Relaxed structures: P4/mmm PdHg(110) on P-6m2 WC(10-11)

2 cells of PdHg(110) on 3 of WC(10-11), with [1-1-1] along [1-10-1]; the film is strained by +1.7% and −0.1% in the plane and −0.9% along its normal. The learned potential PET-MAD placed the film on the substrate, for up to three pairs of terminations. DFT then relaxed up to 6 Å on each side of the interface, with the rest of the substrate held and the rest of the film rigid, and the same atoms of each slab alone.

The interface (21 C, 12 Hg, 12 Pd and 21 W atoms), relaxed in r2SCAN+rVV10:
66
Lattice="4.3574 3.7887 0 -4.3574 3.7887 0 0 0 38.4" pbc="T T F"
C -2.908 2.945 6.851
C -0.003 2.945 6.851
C 2.902 2.945 6.851
W -1.45 1.397 7.137
W 1.454 1.397 7.137
W 0.002 5.185 7.137
C 0 0.858 8.693
C -1.453 4.646 8.693
C 1.452 4.646 8.693
W -2.906 3.023 8.986
W -0.001 3.023 8.986
W 2.904 3.023 8.986
C -1.454 2.513 10.589
C 1.451 2.513 10.589
C -0.001 6.301 10.589
W 0 0.901 10.893
W -1.452 4.69 10.893
W 1.452 4.69 10.893
C -2.905 4.182 12.472
C 0 4.182 12.472
C 2.905 4.182 12.472
W -1.452 2.566 12.785
W 1.452 2.566 12.785
W 0 6.355 12.785
C 1.452 5.853 14.349
C 0 2.064 14.356
C -1.453 5.853 14.356
W -2.905 4.239 14.66
W 0 4.237 14.663
W 2.905 4.237 14.663
C -1.446 3.74 16.238
C -0.006 7.529 16.238
C 1.453 3.744 16.27
W 1.453 5.902 16.533
W -0.002 2.115 16.557
W -1.45 5.903 16.558
C -1.47 1.638 18.072
C 1.453 1.606 18.114
C 0.021 5.426 18.078
W -4.349 3.784 18.371
W -1.462 3.78 18.372
W 1.452 3.825 18.413
Pd 1.456 1.37 20.316
Pd 1.425 6.053 20.254
Hg -0.335 3.566 20.856
Hg 3.224 3.593 20.854
Hg -2.904 3.636 22.715
Pd -0.727 5.511 22.945
Pd -0.726 1.716 22.957
Hg 1.449 3.628 23.023
Pd 1.451 1.69 25.048
Hg -0.748 3.621 25.03
Hg 3.652 3.615 25.031
Pd 1.453 5.561 25.036
Pd -0.727 1.723 27.14
Hg -2.905 3.618 27.147
Hg 1.453 3.618 27.147
Pd -0.727 5.512 27.14
Hg -0.722 3.618 29.238
Hg 3.635 3.618 29.238
Pd 1.46 1.726 29.265
Pd 1.46 5.514 29.265
Pd -0.719 1.722 31.222
Pd -0.719 5.511 31.222
Hg -2.899 3.615 31.562
Hg 1.459 3.615 31.562

The strained slab of P4/mmm PdHg(110) alone (12 Hg and 12 Pd atoms), relaxed in r2SCAN+rVV10:
24
Lattice="4.3574 3.7887 0 -4.3574 3.7887 0 0 0 24" pbc="T T F"
Hg -0.722 3.634 6.58
Hg 3.634 3.634 6.58
Pd 1.456 1.738 6.893
Pd 1.456 5.53 6.893
Pd -0.722 1.74 8.835
Pd -0.722 5.528 8.836
Hg -2.901 3.634 8.855
Hg 1.456 3.634 8.853
Pd 1.457 1.741 10.931
Hg -0.722 3.634 10.947
Hg 3.636 3.634 10.947
Pd 1.457 5.527 10.931
Pd -0.723 1.739 13.053
Hg -2.9 3.633 13.061
Hg 1.457 3.633 13.061
Pd -0.723 5.528 13.053
Pd 1.464 1.741 15.179
Hg -0.718 3.634 15.151
Hg 3.64 3.634 15.151
Pd 1.464 5.53 15.179
Pd -0.715 1.738 17.136
Pd -0.715 5.527 17.136
Hg -2.895 3.631 17.476
Hg 1.463 3.631 17.476
